Relaxed structures: Cmcm ScSi(111) on P-1 In4Sn3O12(01-1)

3 cells of ScSi(111) on 1 of In4Sn3O12(01-1), with [11-2] along [100]; the film is strained by −1.5% and −4.7% in the plane and +0.9% along its normal. The learned potential PET-MAD placed the film on the substrate, for up to three pairs of terminations. DFT then relaxed up to 6 Å on each side of the interface, with the rest of the substrate held and the rest of the film rigid, and the same atoms of each slab alone.

The slab of P-1 In4Sn3O12(01-1) alone (32 In, 96 O and 24 Sn atoms), relaxed in r2SCAN+rVV10:
152
Lattice="6.1776 0 0 -3.0839 12.6525 0 0 0 35.84" pbc="T T F"
O 1.531 2.589 6.632
O 4.722 4.396 6.654
O 4.942 0.688 6.863
O 1.516 6.141 6.913
O 1.77 10.111 6.99
O -1.668 11.743 7.098
In 3.746 2.611 7.337
In 0.521 11.776 7.454
Sn 0.649 1.051 7.634
In 0.521 4.355 7.598
In 3.568 5.914 7.633
Sn 3.651 9.95 7.676
Sn 0.87 7.894 7.772
O 2.971 8.017 7.925
O -0.567 9.37 7.92
O -0.71 6.542 8.344
O 2.708 1.037 8.4
O -0.469 2.642 8.542
O 2.76 4.134 8.536
O 0.648 11.524 9.54
O 0.536 0.423 9.686
O 3.533 10.114 9.683
O 0.865 7.939 9.832
O 0.671 4.87 9.973
O 3.451 6.263 10.188
In -0.366 9.849 10.333
Sn 2.537 0.562 10.393
Sn -0.624 6.369 10.429
Sn 2.596 4.374 10.534
In -0.29 2.516 10.624
In 2.767 8.273 10.642
In 2.489 11.691 10.786
O 1.863 2.454 10.864
O 4.521 4.035 11.141
O 4.378 0.945 11.168
O -1.347 8.265 11.262
O -1.13 11.54 11.495
O 1.496 9.928 11.592
O -0.311 6.175 12.447
O 2.283 4.557 12.544
O 2.505 7.816 12.773
O -0.16 2.481 12.853
O 2.748 12.051 12.9
O 2.314 0.964 13.182
In 4.834 4.429 13.257
In 4.488 0.954 13.363
In -1.593 7.828 13.421
Sn -1.52 11.708 13.51
Sn 1.672 2.875 13.619
Sn 1.752 9.702 13.592
In 1.532 6.239 13.726
O -2.337 9.829 13.819
O 0.415 11.222 14.05
O 0.296 8.264 14.224
O 3.679 2.975 14.282
O 3.889 5.993 14.396
O 0.517 4.488 14.492
O 4.71 0.797 15.446
O -1.745 11.945 15.541
O 1.548 2.31 15.656
O 1.847 9.673 15.714
O 1.728 6.716 15.887
O -1.697 8.109 16.119
In 0.611 11.698 16.211
Sn 3.556 2.41 16.319
Sn 0.391 8.236 16.346
Sn 3.663 6.23 16.428
In -2.441 10.109 16.517
In 0.74 4.331 16.575
In 0.394 0.856 16.68
O 2.913 4.321 16.756
O -0.605 5.887 17.038
O 5.388 2.804 17.085
O -0.361 10.122 17.165
O 2.945 0.728 17.393
O 2.454 11.763 17.49
O 3.293 6.399 18.447
O 0.7 8.017 18.35
O 3.515 9.658 18.675
O 0.666 1.24 18.803
O 0.851 4.322 18.755
O 3.325 2.806 19.085
In -0.333 6.271 19.16
In -0.679 2.796 19.266
In -0.582 9.67 19.323
Sn 2.575 0.897 19.413
Sn 2.683 4.717 19.522
Sn 2.763 11.544 19.495
In 2.543 8.081 19.629
O -1.326 11.67 19.722
O 4.51 0.411 19.953
O 1.307 10.106 20.127
O 4.69 4.817 20.185
O -1.278 7.834 20.299
O 1.528 6.33 20.395
O -0.456 2.639 21.348
O 2.349 1.134 21.444
O 2.559 4.152 21.558
O 2.858 11.515 21.616
O 2.739 8.558 21.79
O -0.686 9.951 22.022
In 4.706 0.887 22.114
Sn 4.567 4.252 22.222
Sn 1.402 10.078 22.249
Sn -1.504 8.072 22.33
In -1.43 11.951 22.42
In 1.75 6.173 22.477
In 1.405 2.698 22.583
O 3.924 6.162 22.659
O 0.406 7.729 22.941
O 0.221 4.646 22.988
O 0.65 11.964 23.068
O 3.956 2.57 23.296
O 0.371 0.952 23.393
O 1.659 9.849 24.246
O -1.9 8.236 24.34
O -1.673 11.515 24.576
O 1.717 3.085 24.706
O 1.86 6.18 24.673
O 4.371 4.674 24.97
In 0.666 8.093 25.058
In 0.351 4.614 25.209
In 0.392 11.504 25.195
Sn 3.648 2.751 25.305
Sn 0.7 0.765 25.403
Sn 3.7 6.567 25.444
In 3.52 9.927 25.494
O 2.799 0.863 25.642
O 5.562 2.239 25.864
O 2.297 11.835 26.01
O -0.48 6.713 26.157
O -0.401 9.671 26.168
O 2.508 8.265 26.305
O 3.474 3.002 27.297
O 0.518 4.488 27.287
O 3.511 6.076 27.42
O 0.797 0.575 27.476
O 0.214 11.758 27.94
O -2.462 10.432 28.013
Sn 2.31 11.925 28.056
In 2.68 1.217 28.2
In -0.46 2.795 28.239
Sn -0.595 6.079 28.196
Sn -0.504 9.83 28.176
In 2.618 7.979 28.391
In 2.486 4.514 28.494
O -1.372 8.022 28.72
O 4.737 1.01 28.916
O 1.346 9.593 28.856
O 1.288 6.408 28.979
O 1.516 2.73 29.176
O 4.704 4.555 29.211

The strained slab of Cmcm ScSi(111) alone (30 Sc and 30 Si atoms), relaxed in r2SCAN+rVV10:
60
Lattice="6.1776 0 0 -3.0839 12.6525 0 0 0 25.6" pbc="T T F"
Si 2.274 3.251 6.987
Si -0.812 7.468 6.986
Si 2.278 11.685 6.987
Sc 4.262 1.533 7.305
Sc 1.175 5.751 7.305
Sc -1.913 9.968 7.305
Sc 1.156 0.767 7.912
Si 0.122 3.26 7.9
Sc 4.246 4.985 7.912
Si 3.212 7.477 7.901
Sc 1.159 9.202 7.912
Si 0.125 11.694 7.9
Si 3.423 0.672 9.733
Si 0.335 4.889 9.733
Si 3.426 9.107 9.733
Sc 2.315 3.128 9.843
Sc -0.772 7.346 9.842
Sc 2.318 11.563 9.842
Sc 5.447 2.32 10.466
Sc 2.36 6.537 10.466
Sc -0.727 10.755 10.466
Si 1.239 0.537 10.639
Si 4.329 4.754 10.639
Si 1.242 8.972 10.639
Si 1.476 2.223 12.336
Si 4.567 6.44 12.336
Si 1.48 10.658 12.336
Sc 3.485 0.46 12.489
Sc 0.398 4.677 12.489
Sc 3.488 8.895 12.489
Sc 3.478 3.843 13.106
Sc 0.391 8.06 13.106
Sc -2.696 12.278 13.106
Si 5.486 2.08 13.259
Si 2.399 6.297 13.259
Si -0.689 10.515 13.259
Si -0.441 3.757 14.935
Si 2.649 7.974 14.935
Si -0.438 12.191 14.935
Sc 1.541 1.984 15.106
Sc 4.632 6.201 15.106
Sc 1.545 10.419 15.106
Sc 4.645 1.169 15.725
Sc 1.558 5.386 15.725
Sc -1.529 9.604 15.725
Si 3.559 3.637 15.847
Si 0.472 7.854 15.847
Si -2.615 12.072 15.847
Si 0.662 1.04 17.648
Si 3.752 5.257 17.648
Si 0.665 9.475 17.648
Sc -0.365 3.528 17.673
Sc 2.725 7.746 17.673
Sc -0.362 11.963 17.673
Sc 2.707 2.747 18.255
Sc -0.381 6.964 18.255
Sc 2.71 11.182 18.255
Si 4.685 1.034 18.583
Si 1.598 5.251 18.583
Si -1.489 9.469 18.583

The interface (32 In, 96 O, 30 Sc, 30 Si and 24 Sn atoms), relaxed in r2SCAN+rVV10:
212
Lattice="6.1776 0 0 -3.0839 12.6525 0 0 0 50.4" pbc="T T F"
O -0.537 9.841 7.322
O 2.554 8.165 7.519
O -0.319 6.119 7.563
O 2.652 11.388 7.741
O -0.229 3.133 7.788
O 2.622 4.428 7.827
In -1.493 8.031 8.11
O 1.015 0.753 8.199
Sn 4.676 4.647 8.327
Sn -1.579 11.306 8.345
In 5.01 0.622 8.446
Sn 1.66 2.678 8.356
In 1.66 6.465 8.377
In 1.424 9.781 8.389
O 3.591 2.14 8.797
O 0.275 11.827 8.973
O 3.774 6.385 9.164
O 0.409 8.098 9.379
O -2.11 9.632 9.406
O 4.867 4.27 10.308
O 1.381 2.698 10.367
O 1.464 5.96 10.546
O 5.053 0.69 10.607
O 1.71 10.177 10.678
O -1.807 11.826 10.846
In 3.817 2.563 11.023
In 0.399 11.731 11.139
In 3.542 5.998 11.259
Sn 3.606 9.855 11.329
Sn 0.72 7.905 11.373
Sn 0.678 1.048 11.464
In 0.519 4.419 11.553
O 2.798 7.976 11.685
O -0.611 9.429 11.884
O -0.721 6.425 12.034
O 2.695 1.104 12.082
O 2.88 4.139 12.203
O -0.46 2.64 12.299
O 3.421 10.103 13.347
O 0.616 11.608 13.251
O 0.537 0.468 13.461
O 0.836 7.831 13.519
O 0.717 4.874 13.693
O 3.47 6.267 13.924
In -0.4 9.856 14.017
Sn 2.545 0.568 14.124
Sn 2.652 4.388 14.233
Sn -0.62 6.394 14.151
In 2.726 8.268 14.322
In -0.271 2.489 14.38
In 2.477 11.666 14.486
O 1.902 2.479 14.561
O 4.562 4.045 14.843
O 4.377 0.963 14.89
O -1.372 8.28 14.97
O -1.15 11.539 15.199
O 1.443 9.921 15.296
O -0.311 6.175 16.155
O 2.283 4.557 16.253
O 2.505 7.816 16.481
O -0.16 2.481 16.561
O 2.748 12.051 16.608
O 2.314 0.964 16.89
In 4.834 4.429 16.965
In 4.488 0.954 17.071
In -1.593 7.828 17.129
Sn -1.52 11.708 17.218
Sn 1.672 2.875 17.327
Sn 1.752 9.702 17.3
In 1.532 6.239 17.434
O -2.337 9.829 17.527
O 0.415 11.222 17.758
O 0.296 8.264 17.932
O 3.679 2.975 17.99
O 3.889 5.993 18.105
O 0.517 4.488 18.2
O 4.71 0.797 19.154
O -1.745 11.945 19.249
O 1.548 2.31 19.364
O 1.847 9.673 19.422
O 1.728 6.716 19.596
O -1.697 8.109 19.827
In 0.611 11.698 19.92
Sn 3.556 2.41 20.027
Sn 3.663 6.23 20.136
Sn 0.391 8.236 20.054
In -2.441 10.109 20.225
In 0.74 4.331 20.283
In 0.394 0.856 20.389
O 2.913 4.321 20.464
O -0.605 5.887 20.746
O 5.388 2.804 20.793
O -0.361 10.122 20.873
O 2.945 0.728 21.101
O 2.454 11.763 21.199
O 0.7 8.017 22.058
O 3.293 6.399 22.156
O 3.515 9.658 22.384
O 0.666 1.24 22.511
O 0.851 4.322 22.464
O 3.325 2.806 22.793
In -0.333 6.271 22.868
In -0.679 2.796 22.974
In -0.582 9.67 23.032
Sn 2.575 0.897 23.121
Sn 2.683 4.717 23.23
Sn 2.763 11.544 23.203
In 2.543 8.081 23.337
O -1.326 11.67 23.43
O 4.51 0.411 23.661
O 1.307 10.106 23.835
O 4.69 4.817 23.893
O -1.278 7.834 24.008
O 1.528 6.33 24.103
O -0.49 2.684 25.062
O 2.39 1.17 25.158
O 2.62 4.129 25.305
O 2.868 11.417 25.28
O 2.706 8.526 25.535
O -0.669 9.931 25.712
In 4.61 0.985 25.802
Sn 1.401 10.083 25.905
Sn 4.634 4.304 26.003
Sn -1.524 8.071 26.035
In -1.423 11.924 25.961
In 1.349 2.708 26.236
In 1.746 6.165 26.19
O 3.925 6.184 26.367
O 0.346 7.69 26.684
O 0.644 12.012 26.742
O 0.337 4.609 26.801
O 0.269 0.827 26.904
O 4.117 2.652 27.203
O 1.609 9.9 27.935
O -1.957 8.284 28.109
O -1.59 11.462 28.109
O 1.655 2.517 28.325
O 1.921 6.336 28.379
O 4.577 4.805 28.635
In 0.726 8.141 28.746
Sn 0.747 0.697 28.832
In 0.453 11.55 28.827
In 3.507 9.998 29.146
Sn 3.584 2.999 29.183
In 0.558 4.68 29.199
Sn 3.781 6.563 29.185
O 2.456 11.886 29.684
O 5.58 1.85 29.868
O 2.409 0.385 30.023
O -0.45 6.953 29.981
O -0.454 9.781 30.107
O 2.257 8.738 30.275
Si 0.011 2.219 31.445
Si 0.112 10.488 31.618
Si 3.287 6.207 31.713
Sc -0.853 7.991 31.693
Sc 2.163 12.256 31.689
Sc 2.142 3.786 31.78
Sc 2.19 0.412 32.073
Sc 2.239 8.793 32.254
Sc -0.885 4.589 32.462
Si 4.169 2.139 32.62
Si 1.143 6.311 32.601
Si -2.008 10.622 32.616
Si 4.397 0.391 34.243
Si 1.354 4.626 34.288
Si -1.76 8.863 34.262
Sc 0.21 2.175 34.384
Sc 3.341 6.427 34.428
Sc 0.218 10.617 34.398
Sc 3.342 3.001 35.046
Sc 0.258 7.223 35.043
Si 2.224 0.547 35.149
Sc 3.322 11.444 35.051
Si -0.842 4.784 35.194
Si 2.241 8.987 35.177
Si -0.625 3.092 36.884
Si 2.465 7.309 36.884
Si -0.622 11.526 36.884
Sc 4.472 0.637 37.037
Sc 1.385 4.855 37.037
Sc -1.703 9.072 37.037
Sc 1.376 1.472 37.653
Sc 4.466 5.689 37.653
Sc 1.379 9.907 37.653
Si 3.384 3.235 37.807
Si 0.297 7.452 37.807
Si -2.79 11.669 37.807
Si 3.634 1.558 39.482
Si 0.546 5.775 39.482
Si 3.637 9.993 39.482
Sc -0.56 3.331 39.653
Sc 2.53 7.548 39.653
Sc -0.557 11.765 39.653
Sc 2.545 4.146 40.272
Sc -0.543 8.363 40.272
Sc 2.548 12.581 40.272
Si 1.457 1.678 40.395
Si 4.547 5.895 40.395
Si 1.46 10.113 40.395
Si 1.648 0.057 42.196
Sc 3.71 1.786 42.221
Si 4.739 4.275 42.196
Sc 0.623 6.004 42.221
Si 1.652 8.492 42.196
Sc -2.465 10.221 42.221
Sc 0.605 2.568 42.802
Sc 3.695 6.785 42.802
Sc 0.608 11.003 42.802
Si 5.672 0.063 43.131
Si 2.585 4.281 43.131
Si -0.502 8.498 43.131

The slab of P-1 In4Sn3O12(01-1) alone (32 In, 96 O and 24 Sn atoms), relaxed in r2SCAN+rVV10:
152
Lattice="6.1776 0 0 -3.0839 12.6525 0 0 0 35.84" pbc="T T F"
O -0.537 9.841 6.565
O -0.319 6.119 6.806
O 2.554 8.165 6.761
O -0.229 3.133 7.031
O 2.652 11.388 6.983
O 2.622 4.428 7.07
O 1.015 0.753 7.442
In -1.493 8.031 7.353
Sn 1.66 2.678 7.599
Sn 4.676 4.647 7.57
In 1.66 6.465 7.62
In 1.424 9.781 7.632
Sn -1.579 11.306 7.588
In 5.01 0.622 7.689
O 3.591 2.14 8.04
O 0.275 11.827 8.216
O 3.774 6.385 8.407
O 0.409 8.098 8.621
O -2.11 9.632 8.649
O 1.381 2.698 9.61
O 4.867 4.27 9.551
O 5.053 0.69 9.85
O 1.464 5.96 9.789
O 1.71 10.177 9.921
O -1.807 11.826 10.089
In 3.817 2.563 10.266
In 0.399 11.731 10.382
In 3.542 5.998 10.502
Sn 0.72 7.905 10.616
Sn 3.606 9.855 10.571
Sn 0.678 1.048 10.707
In 0.519 4.419 10.796
O 2.798 7.976 10.928
O -0.611 9.429 11.127
O 2.695 1.104 11.324
O -0.721 6.425 11.277
O 2.88 4.139 11.446
O -0.46 2.64 11.542
O 0.616 11.608 12.494
O 3.421 10.103 12.589
O 0.537 0.468 12.704
O 0.836 7.831 12.762
O 0.717 4.874 12.936
O 3.47 6.267 13.167
In -0.4 9.856 13.26
Sn 2.545 0.568 13.367
Sn -0.62 6.394 13.394
Sn 2.652 4.388 13.476
In -0.271 2.489 13.623
In 2.726 8.268 13.565
In 2.477 11.666 13.729
O 1.902 2.479 13.804
O 4.377 0.963 14.133
O 4.562 4.045 14.086
O -1.372 8.28 14.213
O -1.15 11.539 14.442
O 1.443 9.921 14.539
O -0.311 6.175 15.398
O 2.283 4.557 15.496
O 2.505 7.816 15.724
O -0.16 2.481 15.804
O 2.748 12.051 15.851
O 2.314 0.964 16.133
In 4.834 4.429 16.208
In 4.488 0.954 16.314
In -1.593 7.828 16.372
Sn 1.752 9.702 16.543
Sn -1.52 11.708 16.461
Sn 1.672 2.875 16.57
In 1.532 6.239 16.677
O -2.337 9.829 16.77
O 0.415 11.222 17.001
O 3.679 2.975 17.233
O 0.296 8.264 17.175
O 3.889 5.993 17.348
O 0.517 4.488 17.443
O 4.71 0.797 18.397
O -1.745 11.945 18.492
O 1.548 2.31 18.607
O 1.847 9.673 18.665
O 1.728 6.716 18.839
O -1.697 8.109 19.07
In 0.611 11.698 19.163
Sn 3.556 2.41 19.27
Sn 0.391 8.236 19.297
Sn 3.663 6.23 19.379
In 0.74 4.331 19.526
In -2.441 10.109 19.468
In 0.394 0.856 19.632
O 2.913 4.321 19.707
O 5.388 2.804 20.036
O -0.605 5.887 19.989
O -0.361 10.122 20.116
O 2.945 0.728 20.344
O 2.454 11.763 20.442
O 0.7 8.017 21.301
O 3.293 6.399 21.398
O 3.515 9.658 21.627
O 0.851 4.322 21.707
O 0.666 1.24 21.754
O 3.325 2.806 22.036
In -0.333 6.271 22.111
In -0.679 2.796 22.217
In -0.582 9.67 22.275
Sn 2.575 0.897 22.364
Sn 2.763 11.544 22.446
Sn 2.683 4.717 22.473
In 2.543 8.081 22.58
O -1.326 11.67 22.673
O 4.51 0.411 22.904
O 4.69 4.817 23.136
O 1.307 10.106 23.078
O 1.528 6.33 23.346
O -1.278 7.834 23.25
O -0.492 2.649 24.3
O 2.346 1.152 24.389
O 2.534 4.18 24.511
O 2.868 11.502 24.561
O 2.758 8.517 24.714
O -0.647 9.961 24.913
In 4.708 0.872 25.041
Sn 4.549 4.235 25.131
Sn 1.426 10.038 25.224
Sn -1.457 8.085 25.265
In -1.394 11.941 25.327
In 1.745 6.21 25.454
In 1.406 2.726 25.572
O 3.96 6.113 25.752
O 0.431 7.756 25.921
O 0.169 4.602 25.989
O 0.684 11.984 26.049
O 3.844 2.59 26.233
O 0.354 1.016 26.284
O -1.933 8.312 27.178
O 1.739 9.84 27.212
O -1.634 11.54 27.415
O 1.875 6.111 27.613
O 1.633 3.157 27.805
In 0.227 4.684 28.141
Sn 3.562 2.609 28.238
Sn 3.728 6.631 28.225
In 0.726 8.164 28.206
In 0.484 11.473 28.212
Sn 0.546 0.617 28.255
O 4.222 4.526 28.4
In 3.645 9.903 28.483
O 2.59 0.854 28.752
O 5.434 2.104 28.787
O -0.513 6.56 28.841
O 2.467 11.803 29.032
O -0.407 9.775 29.08
O 2.694 8.09 29.271
